Relaxed structures from a DFT study of an adatom of Ni on free-standing monolayer 2H-MoSe2

They can include metastable forms and reference structures, such as a clean host or a free molecule. Learned potentials proposed many of the starting structures, and made any amorphous part.

A slab (Mo81NiSe162), relaxed in r2SCAN+rVV10:
244
Lattice="29.733 0 0 -14.8665 25.7495 0 0 0 19" pbc="T T F"
Se 9.911 1.907 7.349
Se 13.215 1.907 7.349
Se 16.518 1.907 7.349
Se 19.822 1.908 7.348
Se 8.259 4.768 7.348
Se 11.563 4.768 7.349
Se 14.867 4.768 7.349
Se 18.17 4.768 7.349
Se 21.474 4.769 7.348
Se -3.304 7.63 7.347
Se 3.303 7.629 7.347
Se 6.607 7.63 7.349
Se 9.911 7.63 7.349
Se 13.215 7.63 7.349
Se 16.518 7.63 7.349
Se 19.822 7.63 7.349
Se 23.125 7.63 7.348
Se -4.955 10.491 7.349
Se -1.652 10.491 7.348
Se 1.652 10.491 7.349
Se 4.956 10.491 7.349
Se 8.259 10.491 7.349
Se 11.563 10.491 7.349
Se 14.867 10.491 7.349
Se 18.17 10.491 7.349
Se 21.474 10.491 7.349
Se -6.607 13.352 7.349
Se -3.304 13.352 7.349
Se 0 13.352 7.349
Se 3.304 13.352 7.349
Se 6.607 13.352 7.349
Se 9.911 13.352 7.349
Se 13.215 13.352 7.349
Se 16.518 13.352 7.349
Se 19.822 13.352 7.349
Se -8.259 16.213 7.349
Se -4.955 16.213 7.349
Se -1.652 16.213 7.349
Se 1.652 16.213 7.349
Se 4.955 16.213 7.349
Se 8.259 16.213 7.349
Se 11.563 16.212 7.348
Se 14.866 16.212 7.348
Se 18.17 16.213 7.349
Se -9.912 19.074 7.348
Se -6.607 19.074 7.349
Se -3.304 19.074 7.349
Se 0 19.074 7.349
Se 3.304 19.074 7.349
Se 6.607 19.074 7.348
Se 9.91 19.074 7.347
Se -4.956 21.935 7.349
Se -1.652 21.935 7.349
Se 1.652 21.935 7.349
Se 4.955 21.935 7.348
Se -6.607 24.796 7.348
Se -3.304 24.796 7.349
Se 0 24.796 7.349
Se 3.304 24.796 7.349
Se 6.608 24.796 7.347
Se 0 1.889 7.409
Se 3.302 1.905 7.37
Se 6.605 1.909 7.354
Se 23.13 1.91 7.353
Se 26.432 1.907 7.369
Se -1.652 4.763 7.359
Se 1.651 4.762 7.359
Se 4.956 4.764 7.354
Se 24.777 4.766 7.353
Se -0.001 7.626 7.35
Se 13.217 19.075 7.353
Se 16.514 19.075 7.354
Se -11.568 21.938 7.36
Se -8.262 21.937 7.351
Se 8.262 21.937 7.35
Se 11.567 21.938 7.359
Se 14.866 21.936 7.37
Se -13.231 24.804 7.409
Se -9.917 24.798 7.361
Se 9.918 24.799 7.36
Se 13.231 24.805 7.409
Mo 3.319 0.011 9.035
Mo 6.614 0 9.009
Mo 9.911 0 9.006
Mo 13.215 0 9.006
Mo 16.518 0 9.006
Mo 19.822 0 9.005
Mo 23.12 0 9.008
Mo 26.414 0.012 9.034
Mo 1.67 2.869 9.034
Mo 4.959 2.862 9.02
Mo 8.261 2.862 9.006
Mo 11.563 2.861 9.006
Mo 14.867 2.861 9.006
Mo 18.17 2.861 9.006
Mo 21.474 2.862 9.006
Mo 24.776 2.864 9.02
Mo 28.063 2.87 9.034
Mo -3.307 5.729 9.008
Mo 0 5.724 9.015
Mo 3.307 5.728 9.008
Mo 6.609 5.722 9.006
Mo 9.911 5.722 9.006
Mo 13.215 5.722 9.006
Mo 16.518 5.722 9.006
Mo 19.822 5.722 9.006
Mo 23.124 5.723 9.006
Mo -4.956 8.584 9.005
Mo -1.653 8.584 9.005
Mo 1.652 8.584 9.005
Mo 4.955 8.583 9.006
Mo 8.259 8.583 9.006
Mo 11.563 8.583 9.006
Mo 14.867 8.583 9.006
Mo 18.17 8.583 9.006
Mo 21.474 8.583 9.006
Mo -6.607 11.444 9.006
Mo -3.304 11.444 9.006
Mo 0 11.444 9.006
Mo 3.304 11.444 9.006
Mo 6.607 11.444 9.006
Mo 9.911 11.444 9.006
Mo 13.215 11.444 9.006
Mo 16.518 11.444 9.006
Mo 19.822 11.444 9.006
Mo -8.259 14.305 9.006
Mo -4.955 14.305 9.006
Mo -1.652 14.305 9.006
Mo 1.652 14.305 9.006
Mo 4.956 14.305 9.006
Mo 8.259 14.305 9.006
Mo 11.563 14.305 9.006
Mo 14.867 14.305 9.006
Mo 18.17 14.305 9.006
Mo -9.911 17.166 9.006
Mo -6.607 17.166 9.006
Mo -3.304 17.166 9.006
Mo 0 17.166 9.006
Mo 3.304 17.166 9.006
Mo 6.607 17.166 9.006
Mo 9.911 17.166 9.005
Mo 13.214 17.165 9.006
Mo 16.517 17.165 9.006
Mo -11.561 20.021 9.009
Mo -8.259 20.027 9.006
Mo -4.955 20.027 9.006
Mo -1.652 20.027 9.006
Mo 1.652 20.027 9.006
Mo 4.955 20.027 9.006
Mo 8.258 20.027 9.005
Mo 11.559 20.021 9.008
Mo 14.865 20.023 9.02
Mo -9.91 22.887 9.016
Mo -6.607 22.888 9.006
Mo -3.304 22.888 9.006
Mo 0 22.888 9.006
Mo 3.304 22.888 9.006
Mo 6.607 22.889 9.005
Mo 9.909 22.887 9.015
Mo 13.216 22.868 9.034
Mo 16.516 22.868 9.035
Mo 0 0 9.071
Se 3.318 1.915 10.691
Se 6.617 1.908 10.668
Se 9.911 1.907 10.663
Se 13.215 1.907 10.663
Se 16.518 1.907 10.663
Se 19.822 1.907 10.663
Se 23.118 1.908 10.668
Se 26.416 1.916 10.691
Se -1.663 4.792 10.675
Se 1.663 4.792 10.675
Se 4.96 4.775 10.668
Se 8.26 4.769 10.663
Se 11.563 4.768 10.663
Se 14.867 4.768 10.663
Se 18.17 4.768 10.663
Se 21.473 4.769 10.663
Se 24.773 4.777 10.668
Se -3.305 7.635 10.663
Se 0 7.636 10.664
Se 3.305 7.634 10.663
Se 6.607 7.63 10.663
Se 9.911 7.63 10.663
Se 13.215 7.63 10.663
Se 16.518 7.63 10.663
Se 19.822 7.63 10.663
Se 23.125 7.63 10.663
Se -4.955 10.491 10.663
Se -1.652 10.491 10.663
Se 1.652 10.491 10.663
Se 4.956 10.491 10.663
Se 8.259 10.491 10.663
Se 11.563 10.491 10.663
Se 14.867 10.491 10.663
Se 18.17 10.491 10.663
Se 21.474 10.491 10.663
Se -6.607 13.352 10.663
Se -3.304 13.352 10.663
Se 0 13.352 10.663
Se 3.304 13.352 10.663
Se 6.607 13.352 10.663
Se 9.911 13.352 10.663
Se 13.215 13.352 10.663
Se 16.518 13.352 10.663
Se 19.822 13.352 10.663
Se -8.259 16.213 10.663
Se -4.955 16.213 10.663
Se -1.652 16.213 10.663
Se 1.652 16.213 10.663
Se 4.955 16.213 10.663
Se 8.259 16.213 10.663
Se 11.562 16.212 10.662
Se 14.866 16.211 10.663
Se 18.17 16.213 10.663
Se -9.908 19.07 10.664
Se -6.607 19.074 10.663
Se -3.304 19.074 10.663
Se 0 19.074 10.663
Se 3.304 19.074 10.663
Se 6.607 19.074 10.662
Se 9.907 19.07 10.663
Se 13.209 19.065 10.668
Se 16.521 19.066 10.668
Se -11.549 21.913 10.676
Se -8.254 21.932 10.666
Se -4.956 21.935 10.663
Se -1.652 21.935 10.663
Se 1.652 21.935 10.663
Se 4.956 21.935 10.663
Se 8.254 21.932 10.665
Se 11.548 21.913 10.675
Se 14.866 21.919 10.691
Se -9.886 24.794 10.676
Se -6.602 24.795 10.664
Se -3.304 24.796 10.663
Se 0 24.796 10.663
Se 3.304 24.796 10.663
Se 6.603 24.795 10.663
Se 9.886 24.794 10.674
Se -0.001 2.019 10.755
Se -13.121 24.74 10.754
Se 13.119 24.739 10.754
Ni -0.002 0.001 11.653
